Relaxed structures from a DFT study of an O vacancy holding one H in amorphous In-Ga oxide (In:Ga = 1:2)

They can include metastable forms and reference structures, such as a clean host or a free molecule. Learned potentials proposed many of the starting structures, and made any amorphous part.

A periodic cell (Ga48HIn24O107, charge -1), relaxed in HSE06:
180
Lattice="13.0356 0 0 0 13.0356 0 0 0 13.0356" pbc="T T T"
O 12.281 1.468 0.074
O 4.181 2.72 0.087
O 1.197 6.432 0.151
O 4.434 10.717 0.33
O 9.274 2.925 0.408
O 6.719 4.762 0.379
Ga 13.027 3.119 0.461
O 6.238 8.56 0.598
O 8.855 8.199 0.726
O 4.015 5.513 0.797
O 3.342 8.286 0.796
Ga 9.983 9.735 0.75
In 2.845 1.12 0.89
Ga 5.097 4.009 1.033
In 2.452 10.363 1.145
In 5.69 12.189 1.164
O 7.028 2.355 1.416
Ga 8.09 4.033 1.443
O 0.566 9.364 1.385
In 10.466 6.825 1.47
O 10.887 12.593 1.605
O 1.54 12.562 1.694
O 0.917 4.001 1.797
Ga 0.969 5.863 1.873
O 8.915 10.625 1.949
O 10.997 8.788 2.048
O 9.218 5.326 2.135
O 4.352 0.305 2.192
In 4.252 7.021 2.217
In 7.41 9.161 2.207
O 12.306 6.249 2.388
O 7.588 13.003 2.372
Ga 9.308 12.317 2.548
In 12.758 12.897 2.643
O 6.115 10.807 2.734
O 4.873 3.711 2.829
O 2.291 1.878 2.9
Ga 12.533 9.265 2.91
O 12.437 1.884 2.979
O 2.362 6.344 2.984
Ga 7.639 1.784 3.108
O 5.96 6.154 3.14
O 2.991 10.694 3.134
Ga 0.909 3.055 3.404
O 7.636 3.81 3.409
O 9.481 1.618 3.549
O 5.001 8.439 3.534
In 2.79 12.74 3.515
O 12.572 11.006 3.59
Ga 4.602 10.16 3.698
Ga 8.893 5.214 4.026
Ga 11.093 2.61 4.099
Ga 6.027 4.564 4.103
O 7.798 8.347 4.051
In 3.857 2.57 4.214
O 10.045 6.737 4.164
In 6.817 12.069 4.331
O 12.59 3.959 4.416
O 12.915 8.216 4.379
O 9.25 12.183 4.39
In 12.082 6.239 4.453
Ga 6.218 7.375 4.558
O 6.827 1.061 4.657
O 2.212 3.869 4.732
Ga 2.659 5.7 4.696
O 1.009 12.889 4.729
O 10.011 3.994 4.877
Ga 9.37 8.19 5.035
O 3.511 0.769 5.193
O 5.051 11.093 5.194
Ga 0.377 11.22 5.233
O 7.394 5.842 5.252
O 4.248 6.248 5.322
Ga 9.31 0.82 5.393
O 5.376 3.413 5.418
O 10.461 9.63 5.358
O 11.101 1.376 5.549
O 1.126 6.238 5.579
O 1.604 9.926 5.691
O 7.531 10.658 5.7
Ga 1.01 8.113 5.944
Ga 9.333 11.007 5.94
O 5.888 8.218 6.246
Ga 1.937 0.827 6.251
In 0.389 4.29 6.34
O 8.502 2.208 6.411
O 11.666 5.661 6.4
In 6.433 2.049 6.569
O 0.609 2.09 6.567
Ga 5.977 10.071 6.568
Ga 9.666 3.571 6.673
O 12.353 11.299 6.721
O 9.199 7.587 6.845
O 2.811 8.116 6.886
O 9.234 12.635 6.851
Ga 4.46 7.184 7.001
Ga 11.986 1.535 7.149
Ga 7.449 6.151 7.165
Ga 11.444 9.761 7.219
Ga 2.671 9.99 7.238
O 2.072 12.221 7.225
O 12.657 8.328 7.302
O 6.086 0.14 7.458
O 8.91 5.018 7.498
O 5.649 5.731 7.534
Ga 10.392 6.25 7.517
O 3.098 1.601 7.639
O 11.18 3.148 7.686
O 9.689 10.154 7.722
O 4.433 10.537 7.664
In 4.071 12.767 7.827
O 0.762 4.665 8.264
O 7.041 10.235 8.291
In 7.861 12.312 8.342
Ga 8.531 8.864 8.402
O 6.157 3.022 8.464
O 11.898 0.411 8.566
In 0.362 11.798 8.592
O 7.512 7.321 8.671
O 3.282 4.4 8.758
Ga 5.131 4.51 8.816
O 1.695 10.035 8.8
Ga 2.421 2.661 8.946
O 4.776 7.876 8.911
O 8.32 1.17 9.235
O 10.93 6.05 9.236
O 12.015 10.201 9.209
In 0.325 8.522 9.307
In 12.112 4.059 9.439
O 1.955 7.222 9.522
O 0.725 2.53 9.738
Ga 1.824 5.383 9.658
In 5.382 10.395 9.695
O 4.155 12.163 9.832
In 10.264 0.807 9.897
Ga 6.784 1.965 9.888
O 9.509 8.669 10.011
Ga 6.232 7.214 10.065
Ga 3.373 8.194 10.059
O 9.163 11.902 10.067
O 5.979 5.309 10.312
O 1.325 12.579 10.257
O 3.437 2.267 10.436
H 6.724 11.662 10.484
O 0.168 5.382 10.63
In 10.494 10.408 10.604
O 10.982 2.674 10.663
In 9.723 6.741 10.801
O 3.63 9.856 10.871
In 4.859 0.768 11.027
O 6.19 8.964 11.014
Ga 2.662 11.592 11.136
In 0.281 1.086 11.157
O 2.728 5.004 11.341
O 11.555 12.806 11.268
O 9.143 4.837 11.391
O 7.649 6.917 11.44
O 0.05 8.246 11.368
O 7.285 2.861 11.461
Ga 7.277 4.812 11.609
O 4.137 7.399 11.558
Ga 7.986 11.978 11.636
Ga 2.965 3.291 11.846
Ga 12.755 6.428 12.022
Ga 10.338 3.65 12.128
O 8.535 10.304 12.249
Ga 7.586 8.585 12.32
O 1.48 10.7 12.332
O 3.389 12.986 12.257
O 9.128 0.407 12.36
O 11.026 6.882 12.474
O 11.297 10.197 12.541
O 6.674 0.014 12.588
O 1.519 2.366 12.617
Ga 2.998 6.396 12.594
Ga 4.671 9 12.616
Ga 0.038 9.588 12.645
O 11.884 4.354 12.846
Ga 10.896 0.281 12.934
Ga 7.809 1.698 12.877

A periodic cell (Ga48In24O108), relaxed in r2SCAN:
180
Lattice="13.0356 0 0 0 13.0356 0 0 0 13.0356" pbc="T T T"
O 4.149 2.66 0.133
O 11.983 4.005 0.056
O 12.425 0.988 0.155
O 1.202 6.383 0.191
O 6.583 4.7 0.272
O 6.296 8.593 0.436
O 4.272 10.665 0.354
O 4.018 5.577 0.72
O 8.869 8.196 0.743
Ga 13.007 2.749 0.811
In 2.888 1.05 0.947
Ga 9.97 9.738 0.881
Ga 4.973 4.027 1.03
O 3.345 8.239 0.983
In 5.673 12.052 1.191
O 7.213 2.37 1.326
Ga 8.04 4.125 1.322
In 2.385 10.219 1.305
In 10.479 6.816 1.523
O 0.529 9.21 1.46
O 10.812 12.436 1.622
O 1.609 12.461 1.727
O 1.109 3.872 1.853
Ga 0.974 5.721 1.88
O 9.173 5.321 2.084
O 8.889 10.571 2.115
O 4.377 0.22 2.235
O 10.956 8.758 2.18
In 7.357 9.108 2.168
In 4.195 6.921 2.333
O 12.302 6.073 2.414
In 12.736 12.839 2.437
O 7.556 13.002 2.368
Ga 9.252 12.289 2.637
O 12.496 1.911 2.715
O 4.858 3.685 2.826
O 6.118 10.789 2.794
O 2.37 1.752 3.02
O 2.338 6.218 3.041
Ga 12.508 9.243 2.982
Ga 7.708 1.812 3.057
O 6.002 6.125 3.099
O 2.975 10.591 3.263
O 7.635 3.805 3.372
O 9.555 1.588 3.492
Ga 1.081 3.016 3.495
O 5.096 8.415 3.499
O 12.57 11.027 3.572
In 2.787 12.643 3.602
Ga 4.633 10.113 3.753
Ga 11.161 2.569 4.012
Ga 8.904 5.196 3.981
O 7.827 8.312 4.008
Ga 6.039 4.559 4.082
O 10.081 6.722 4.116
In 4.019 2.414 4.263
O 12.927 8.137 4.372
In 6.748 12.203 4.42
O 6.637 1.256 4.486
O 12.689 3.773 4.475
In 12.105 6.143 4.482
Ga 6.288 7.349 4.545
O 9.172 12.259 4.503
O 2.322 3.768 4.839
O 10.111 4 4.757
Ga 2.675 5.615 4.76
O 1.038 12.895 4.844
Ga 9.409 8.228 4.952
O 7.412 5.792 5.247
O 5.023 11.11 5.232
O 3.6 0.624 5.308
O 4.275 6.245 5.294
Ga 0.284 11.258 5.252
O 10.441 9.699 5.388
Ga 9.435 0.834 5.486
O 11.247 1.298 5.47
O 5.35 3.53 5.471
O 1.12 6.168 5.613
O 1.518 9.975 5.691
O 7.514 10.678 5.693
Ga 1.032 8.114 5.9
Ga 9.279 11.031 6.07
O 5.915 8.231 6.223
O 8.663 2.34 6.333
Ga 1.988 0.711 6.357
In 0.484 4.191 6.392
O 11.594 5.478 6.416
In 6.592 2.235 6.479
Ga 9.9 3.742 6.626
Ga 6.005 10.065 6.571
O 0.728 2.02 6.706
O 9.131 7.571 6.708
O 2.83 8.186 6.715
O 12.324 11.301 6.79
Ga 4.439 7.248 6.928
O 6.289 0.209 6.962
O 9.281 12.675 7.005
Ga 12.07 1.435 7.122
Ga 7.595 6.264 7.133
O 12.609 8.279 7.152
Ga 11.428 9.724 7.218
Ga 2.635 10.067 7.203
O 2.158 12.107 7.381
Ga 10.494 6.466 7.464
O 9.071 5.113 7.56
O 5.71 5.897 7.607
In 4.353 12.768 7.569
O 3.242 1.489 7.688
O 11.264 3.026 7.709
O 4.437 10.607 7.656
O 9.694 10.101 7.814
O 0.694 4.743 8.29
O 7.04 10.299 8.306
In 7.659 12.544 8.399
O 6.155 3.078 8.463
O 12.053 0.35 8.596
Ga 8.471 9.005 8.638
O 3.294 4.359 8.697
O 7.536 7.398 8.697
In 0.397 11.619 8.688
Ga 5.124 4.605 8.792
O 4.561 8.132 8.822
O 1.704 9.738 8.819
Ga 2.683 2.575 9.005
O 8.503 1.403 9.131
O 11.078 7.089 9.068
O 12 10.084 9.248
In 13.023 8.127 9.262
O 1.873 7.173 9.432
In 12.25 3.87 9.501
O 5.528 12.544 9.502
In 5.399 10.405 9.649
Ga 1.855 5.349 9.666
In 10.322 0.651 9.751
Ga 7.463 2.76 9.761
Ga 5.991 7.377 9.762
O 1.037 2.569 9.858
Ga 3 8.573 9.872
O 8.819 11.921 10.106
O 5.549 5.659 10.361
O 9.229 8.785 10.363
O 1.283 12.516 10.363
O 3.77 2.278 10.488
O 7.999 4.298 10.455
O 10.572 4.691 10.485
O 3.594 10.291 10.618
O 0.219 5.329 10.673
In 9.835 6.627 10.718
In 10.487 10.437 10.691
O 11.38 2.194 10.819
O 6.28 8.905 10.873
In 5.056 0.748 11.175
In 0.27 1.111 11.171
O 11.279 12.433 11.211
O 6.751 1.975 11.336
O 2.79 4.947 11.334
O 0.013 8.141 11.411
Ga 2.512 11.579 11.41
O 3.715 7.798 11.514
Ga 6.94 5.221 11.562
O 7.921 6.783 11.589
Ga 8.079 11.999 11.826
Ga 2.918 3.206 11.86
Ga 10.638 3.617 11.95
Ga 12.773 6.347 12.065
Ga 7.74 8.585 12.175
O 3.422 12.989 12.203
O 6.411 12.496 12.347
O 8.603 10.364 12.408
Ga 2.951 6.427 12.514
O 11.018 6.635 12.534
O 1.424 10.562 12.462
O 9.068 0.407 12.567
Ga 7.921 1.862 12.747
O 1.52 2.227 12.692
Ga 13.026 9.43 12.719
O 11.298 10.103 12.659
Ga 4.606 8.944 12.774
Ga 10.883 0.025 12.91
O 9.123 3.284 12.936

A periodic cell (Ga48HIn24O107, charge +1), relaxed in r2SCAN:
180
Lattice="13.0356 0 0 0 13.0356 0 0 0 13.0356" pbc="T T T"
Ga 10.933 0.48 0.114
O 3.939 2.765 0.058
O 4.058 10.809 0.126
O 1.106 6.439 0.15
O 6.445 4.677 0.349
O 11.486 2.194 0.483
Ga 0.088 3.093 0.533
H 6.824 10.851 0.453
O 6.111 8.514 0.597
O 3.875 5.686 0.718
O 8.792 8.348 0.687
Ga 10.005 9.809 0.825
In 2.874 1.05 0.86
Ga 4.764 4.11 1.016
In 5.717 12.047 1.128
O 3.286 8.47 1.177
O 7.274 2.366 1.446
Ga 7.888 4.153 1.444
In 10.318 6.823 1.398
In 2.26 10.329 1.357
O 0.401 9.326 1.47
O 1.511 12.497 1.707
O 10.961 12.608 1.706
O 1.01 3.952 1.854
Ga 0.903 5.839 1.869
O 8.98 10.738 2.004
O 4.364 0.202 2.106
O 9.047 5.385 2.148
O 10.89 8.72 2.117
In 7.356 9.363 2.114
O 12.175 6.113 2.316
In 4.14 7.028 2.347
O 7.591 13.006 2.504
Ga 9.351 12.427 2.674
O 4.739 3.806 2.829
In 12.777 12.773 2.827
O 2.371 1.797 2.934
O 5.984 10.786 2.924
Ga 12.427 9.158 3.021
O 12.542 1.784 3.068
O 5.958 6.226 3.055
O 2.255 6.271 3.051
Ga 7.653 1.824 3.196
O 2.898 10.681 3.337
Ga 0.978 2.981 3.456
O 7.5 3.833 3.482
In 2.791 12.729 3.496
O 9.531 1.54 3.579
O 12.534 10.889 3.734
O 4.818 8.405 3.811
O 7.816 8.426 3.931
Ga 4.517 10.147 3.891
Ga 8.795 5.194 4.037
Ga 11.143 2.532 4.106
In 3.936 2.492 4.241
Ga 5.868 4.704 4.17
O 9.975 6.689 4.262
O 12.618 3.885 4.447
In 11.987 6.056 4.416
O 12.848 8.024 4.409
In 6.854 12.108 4.378
Ga 6.302 7.454 4.478
O 9.281 12.174 4.53
O 6.63 1.135 4.639
Ga 2.634 5.583 4.729
O 2.217 3.733 4.809
O 10.038 3.97 4.77
O 0.997 12.808 4.798
Ga 9.354 8.259 4.963
O 3.525 0.64 5.229
O 7.313 5.878 5.22
O 4.299 6.038 5.248
O 10.468 9.634 5.439
Ga 0.368 11.142 5.362
O 5.031 11.175 5.372
Ga 9.414 0.757 5.521
O 5.308 3.455 5.476
O 11.187 1.328 5.636
O 1.151 6.108 5.699
O 7.542 10.621 5.709
O 1.499 9.775 5.776
Ga 0.939 7.972 5.977
Ga 9.321 10.98 6.113
Ga 1.893 0.68 6.337
O 5.981 8.139 6.276
O 8.558 2.205 6.358
In 0.441 4.176 6.378
O 11.633 5.543 6.421
In 6.495 2.171 6.568
Ga 9.739 3.584 6.583
O 0.664 1.989 6.7
O 2.891 8.037 6.732
Ga 6.075 9.974 6.654
O 9.041 7.623 6.798
Ga 4.47 7.108 6.911
O 12.396 11.26 6.908
In 4.306 12.562 6.993
O 9.279 12.627 7.02
Ga 7.415 6.201 7.125
Ga 2.711 9.862 7.235
O 2.146 11.983 7.19
Ga 12.025 1.487 7.287
Ga 10.302 6.311 7.346
O 12.569 8.167 7.349
O 6.196 0.25 7.405
O 8.881 5.01 7.359
Ga 11.474 9.692 7.354
O 3.248 1.32 7.615
O 5.634 5.766 7.573
O 11.155 3.104 7.706
O 4.484 10.528 7.732
O 9.739 10.107 7.848
O 7.116 10.151 8.297
O 0.677 4.4 8.359
Ga 8.507 8.811 8.427
O 6.375 3.206 8.479
In 7.863 12.619 8.538
O 3.316 4.343 8.595
In 0.55 11.465 8.727
O 7.524 7.206 8.77
O 1.759 9.615 8.835
O 12.196 0.542 8.869
Ga 2.949 2.52 8.882
Ga 5.132 4.539 8.862
O 4.662 7.993 8.88
O 10.762 6.164 9.108
O 8.646 1.513 9.237
In 11.865 4.338 9.344
O 12.05 10.024 9.342
O 2.001 7.097 9.421
In 0.114 8.045 9.424
Ga 1.804 5.271 9.576
Ga 7.732 2.994 9.744
In 5.565 10.403 9.694
Ga 6.049 7.281 9.936
Ga 3.141 8.503 9.878
In 10.432 0.891 10.102
O 1.571 2.567 10.129
O 9.398 8.561 10.056
O 9.274 12.081 10.152
O 6.48 12.281 10.239
O 4.162 2.442 10.325
O 1.584 12.367 10.255
O 5.575 5.5 10.424
O 0.008 5.764 10.373
O 8.328 4.591 10.452
O 3.709 10.262 10.524
In 9.404 6.534 10.634
In 10.348 10.295 10.617
O 11.024 2.913 10.66
In 0.518 0.965 10.856
O 6.203 8.874 10.962
In 5.312 0.965 11.201
O 6.849 2.507 11.345
O 2.565 4.871 11.284
O 12.847 8.159 11.514
Ga 2.776 11.509 11.531
O 11.812 0.11 11.578
Ga 2.823 3.057 11.588
Ga 6.941 5.038 11.649
O 3.606 7.808 11.62
O 7.601 6.819 11.656
Ga 7.966 12.107 11.67
O 3.528 0.137 12.031
O 8.513 10.369 12.046
Ga 12.586 6.299 12.074
Ga 7.508 8.615 12.31
O 9.219 0.58 12.392
Ga 10.685 3.527 12.389
Ga 2.814 6.339 12.417
O 10.7 6.476 12.362
O 1.417 10.606 12.422
O 6.71 0.214 12.635
O 11.243 10.268 12.572
O 1.334 2.034 12.671
O 12.262 4.462 12.691
Ga 12.977 9.55 12.698
Ga 7.858 1.844 12.812
Ga 4.471 8.992 12.86
O 8.976 3.509 12.969

A periodic cell (Ga48HIn24O107, charge +1), relaxed in HSE06:
180
Lattice="13.0356 0 0 0 13.0356 0 0 0 13.0356" pbc="T T T"
Ga 10.934 0.483 0.121
O 3.913 2.776 0.07
O 4.063 10.793 0.139
O 1.107 6.422 0.152
O 6.451 4.646 0.331
O 11.502 2.19 0.484
Ga 0.095 3.097 0.507
H 6.856 10.839 0.491
O 6.124 8.529 0.582
O 3.887 5.698 0.722
O 8.799 8.362 0.691
Ga 10.03 9.793 0.83
In 2.876 1.051 0.858
Ga 4.762 4.113 1.013
In 5.702 12.02 1.121
O 3.288 8.479 1.214
O 7.298 2.346 1.449
Ga 7.903 4.133 1.425
In 10.317 6.82 1.397
In 2.264 10.342 1.365
O 0.407 9.353 1.469
O 1.51 12.51 1.718
O 10.973 12.624 1.717
O 0.978 3.941 1.856
Ga 0.884 5.823 1.867
O 9.011 10.729 2.002
O 4.355 0.184 2.084
O 9.046 5.382 2.131
O 10.919 8.706 2.103
In 7.374 9.378 2.1
O 12.168 6.113 2.323
In 4.104 7.02 2.376
O 7.615 12.991 2.515
Ga 9.369 12.41 2.686
O 4.748 3.785 2.819
In 12.786 12.773 2.836
O 2.369 1.805 2.929
O 5.993 10.777 2.924
O 2.236 6.247 3.05
Ga 12.44 9.167 3.022
O 12.535 1.769 3.114
O 5.921 6.221 3.06
Ga 7.672 1.805 3.197
O 2.918 10.708 3.328
Ga 0.956 2.976 3.459
O 7.512 3.83 3.463
In 2.798 12.748 3.493
O 9.535 1.542 3.603
O 12.55 10.894 3.741
O 4.8 8.405 3.817
O 7.811 8.421 3.91
Ga 4.524 10.149 3.887
Ga 8.8 5.19 4.024
Ga 11.136 2.53 4.134
Ga 5.887 4.682 4.139
In 3.899 2.524 4.247
O 9.967 6.691 4.246
In 11.979 6.078 4.414
O 12.856 8.03 4.409
In 6.867 12.094 4.367
O 12.602 3.897 4.454
Ga 6.297 7.455 4.458
O 9.302 12.169 4.537
O 6.699 1.108 4.666
Ga 2.602 5.577 4.735
O 2.194 3.734 4.799
O 10.023 3.969 4.783
O 1.012 12.808 4.799
Ga 9.342 8.252 4.959
O 3.523 0.66 5.222
O 7.307 5.88 5.2
O 4.261 6.03 5.25
O 5.326 3.436 5.446
O 10.452 9.624 5.442
Ga 0.388 11.148 5.367
O 5.039 11.183 5.365
Ga 9.393 0.755 5.526
O 11.159 1.341 5.668
O 1.132 6.11 5.704
O 7.539 10.611 5.691
O 1.511 9.779 5.785
Ga 0.935 7.977 5.985
Ga 9.309 10.973 6.113
Ga 1.89 0.693 6.338
O 5.964 8.14 6.254
O 8.549 2.199 6.387
In 0.389 4.197 6.389
O 11.626 5.589 6.413
In 6.493 2.172 6.569
Ga 9.723 3.576 6.588
Ga 6.073 9.972 6.643
O 0.655 2 6.687
O 2.873 8.03 6.745
O 9.038 7.616 6.79
Ga 4.454 7.105 6.868
O 12.411 11.255 6.911
In 4.301 12.57 6.977
O 9.227 12.616 7.016
Ga 7.404 6.205 7.104
Ga 2.719 9.852 7.241
O 2.142 11.999 7.189
Ga 12.024 1.512 7.295
O 8.858 5.007 7.338
O 6.167 0.279 7.435
Ga 10.275 6.292 7.353
O 12.589 8.192 7.37
Ga 11.475 9.699 7.355
O 3.241 1.322 7.612
O 5.623 5.788 7.569
O 11.171 3.144 7.689
O 4.48 10.543 7.717
O 9.741 10.101 7.84
O 7.104 10.124 8.278
O 0.677 4.405 8.361
Ga 8.508 8.807 8.417
O 6.372 3.221 8.485
In 7.853 12.668 8.547
O 3.328 4.335 8.626
O 7.523 7.206 8.749
In 0.562 11.461 8.716
O 1.771 9.626 8.845
O 12.18 0.57 8.872
Ga 2.964 2.513 8.891
Ga 5.14 4.56 8.858
O 4.647 8.019 8.87
O 10.723 6.11 9.111
O 8.656 1.529 9.251
O 12.053 10.044 9.346
In 11.872 4.338 9.355
In 0.147 8.089 9.429
O 2.005 7.106 9.453
Ga 1.799 5.278 9.58
In 5.572 10.394 9.678
Ga 7.714 2.996 9.767
Ga 6.041 7.303 9.879
Ga 3.155 8.507 9.9
O 9.427 8.551 10.029
In 10.433 0.893 10.107
O 1.575 2.551 10.126
O 9.277 12.087 10.15
O 6.482 12.268 10.225
O 4.154 2.399 10.343
O 1.563 12.357 10.259
O 5.585 5.54 10.414
O 0.001 5.772 10.364
O 8.303 4.59 10.481
O 3.724 10.271 10.522
In 10.339 10.293 10.606
O 11.022 2.915 10.654
In 9.426 6.54 10.652
In 0.517 0.961 10.846
O 6.231 8.861 10.923
In 5.315 0.926 11.2
O 6.853 2.429 11.338
O 2.561 4.864 11.286
O 12.88 8.17 11.511
Ga 2.774 11.506 11.524
O 11.812 0.138 11.581
Ga 2.824 3.048 11.584
O 3.599 7.816 11.647
Ga 6.938 5.106 11.656
O 7.658 6.833 11.689
Ga 7.972 12.099 11.661
O 3.536 0.118 12.039
O 8.504 10.359 12.015
Ga 12.596 6.306 12.064
Ga 7.511 8.631 12.301
O 9.219 0.561 12.405
Ga 10.691 3.505 12.387
Ga 2.816 6.328 12.42
O 10.724 6.504 12.37
O 1.428 10.616 12.436
O 6.706 0.171 12.634
O 11.242 10.255 12.556
O 1.338 2.028 12.661
O 12.255 4.459 12.675
Ga 12.986 9.56 12.697
Ga 7.855 1.816 12.814
Ga 4.465 8.979 12.897
O 8.989 3.476 12.971

A periodic cell (Ga48HIn24O107, charge +1), relaxed in r2SCAN:
180
Lattice="13.0356 0 0 0 13.0356 0 0 0 13.0356" pbc="T T T"
O 3.932 2.717 0.072
O 1.152 6.546 0.147
Ga 10.925 0.695 0.221
O 4.163 10.877 0.184
O 6.391 4.656 0.351
O 6.29 8.9 0.467
O 11.359 2.44 0.583
Ga 0.06 3.092 0.603
O 8.895 8.298 0.629
O 3.847 5.652 0.727
Ga 10.04 9.836 0.785
In 2.818 1.036 0.944
Ga 4.728 4.072 1.037
O 3.436 8.471 1.105
In 5.729 12.092 1.165
In 2.335 10.291 1.349
O 7.208 2.348 1.397
In 10.325 6.803 1.37
Ga 7.832 4.19 1.479
O 0.474 9.292 1.505
O 1.518 12.431 1.731
O 10.966 12.655 1.715
Ga 0.921 5.846 1.832
O 1.03 3.964 1.89
O 8.985 10.732 1.981
O 10.932 8.713 2.076
In 7.483 9.245 2.14
O 4.364 0.229 2.171
O 9.002 5.434 2.171
O 12.174 6.084 2.271
In 4.13 6.999 2.346
O 7.54 12.969 2.408
Ga 9.333 12.449 2.654
O 4.706 3.772 2.843
O 6.067 10.752 2.78
In 12.786 12.734 2.845
O 2.335 1.752 2.98
O 12.537 1.76 3.039
O 5.966 6.178 3.023
O 2.244 6.298 3.049
Ga 12.449 9.139 3.022
Ga 7.618 1.793 3.147
O 2.948 10.625 3.323
O 7.491 3.799 3.438
O 9.497 1.478 3.513
Ga 0.965 2.965 3.476
In 2.799 12.666 3.546
O 4.906 8.393 3.726
Ga 4.598 10.13 3.814
O 12.529 10.855 3.76
O 7.856 8.336 3.944
Ga 8.802 5.165 4.048
Ga 11.117 2.482 4.069
Ga 5.851 4.667 4.167
In 3.931 2.436 4.259
O 10.008 6.64 4.314
O 12.591 3.855 4.439
In 12.019 6.016 4.4
O 12.846 7.997 4.409
In 6.857 12.062 4.382
Ga 6.309 7.387 4.469
O 9.196 12.139 4.515
O 6.649 1.095 4.604
Ga 2.625 5.547 4.707
O 2.216 3.707 4.811
O 10.008 3.898 4.759
O 0.991 12.784 4.79
Ga 9.371 8.205 5.01
O 7.318 5.811 5.207
O 4.304 5.99 5.203
O 3.53 0.597 5.262
O 5.069 11.138 5.296
Ga 0.383 11.125 5.382
Ga 9.378 0.696 5.528
O 5.319 3.41 5.464
O 10.458 9.601 5.489
O 11.148 1.284 5.604
O 1.123 6.062 5.657
O 7.537 10.528 5.694
O 1.522 9.757 5.799
Ga 0.938 7.935 5.97
O 5.954 8.049 6.234
Ga 9.281 10.919 6.161
Ga 1.899 0.723 6.342
O 8.541 2.143 6.363
In 0.432 4.148 6.383
O 11.642 5.495 6.424
O 0.615 1.989 6.619
In 6.474 2.121 6.57
Ga 9.734 3.51 6.58
Ga 6.046 9.89 6.634
O 2.852 7.92 6.704
O 9.018 7.566 6.815
Ga 4.466 7.024 6.911
O 12.38 11.221 6.906
O 9.299 12.565 7.036
Ga 7.419 6.134 7.127
In 4.248 12.551 7.135
Ga 2.756 9.736 7.222
O 2.089 12.07 7.212
Ga 12.013 1.439 7.252
O 8.881 4.943 7.343
Ga 10.289 6.251 7.319
Ga 11.478 9.642 7.348
O 6.214 0.215 7.384
O 12.6 8.135 7.354
O 3.237 1.437 7.586
O 5.654 5.684 7.554
O 11.153 3.053 7.71
O 4.457 10.464 7.659
O 9.747 10.031 7.925
O 7.03 9.876 8.249
O 0.706 4.368 8.372
O 6.333 3.14 8.523
Ga 8.493 8.742 8.489
O 3.311 4.396 8.604
In 0.566 11.464 8.684
In 7.978 12.563 8.659
O 12.233 0.525 8.844
O 7.585 7.072 8.836
O 4.622 7.885 8.787
O 1.839 9.63 8.848
Ga 2.961 2.561 8.928
Ga 5.134 4.524 8.911
H 5.526 0.168 8.975
O 10.707 6.151 9.092
O 8.723 1.514 9.274
In 11.876 4.356 9.318
O 12.111 9.962 9.334
O 2.034 7.145 9.533
In 0.142 8.034 9.452
Ga 1.829 5.311 9.564
O 4.887 12.773 9.592
In 5.745 10.701 9.741
Ga 7.674 2.908 9.79
Ga 6.024 7.345 9.873
Ga 3.232 8.547 9.87
In 10.57 1.037 10.1
O 1.584 2.542 10.192
O 9.301 8.566 10.217
O -0.001 5.853 10.283
O 9.549 12.135 10.308
O 1.527 12.255 10.307
O 4.165 2.61 10.391
O 5.517 5.572 10.432
O 8.17 4.527 10.513
In 9.302 6.436 10.57
O 3.874 10.233 10.601
In 10.462 10.244 10.628
O 10.904 3.114 10.69
O 6.292 8.939 10.858
In 0.661 0.907 11.003
In 5.118 0.995 11.325
O 2.513 4.921 11.311
O 6.857 2.239 11.379
Ga 2.803 11.467 11.499
Ga 2.786 3.126 11.638
O 3.76 7.797 11.592
O 12.649 8.117 11.567
O 11.835 0.363 11.695
Ga 6.84 5.144 11.68
O 7.603 6.833 11.721
Ga 8.224 12.135 11.731
Ga 12.654 6.254 12.041
O 3.328 0.153 12.094
Ga 7.647 8.685 12.179
O 8.629 10.399 12.201
O 10.625 6.026 12.327
O 6.52 12.66 12.346
Ga 10.7 3.9 12.397
Ga 2.867 6.4 12.407
O 1.54 10.414 12.392
O 9.147 0.58 12.618
O 12.513 4.441 12.574
O 11.34 10.31 12.592
Ga 13.02 9.486 12.747
O 1.313 2.035 12.772
Ga 7.986 2.014 12.813
Ga 4.572 9.08 12.764
O 8.971 3.614 13.018
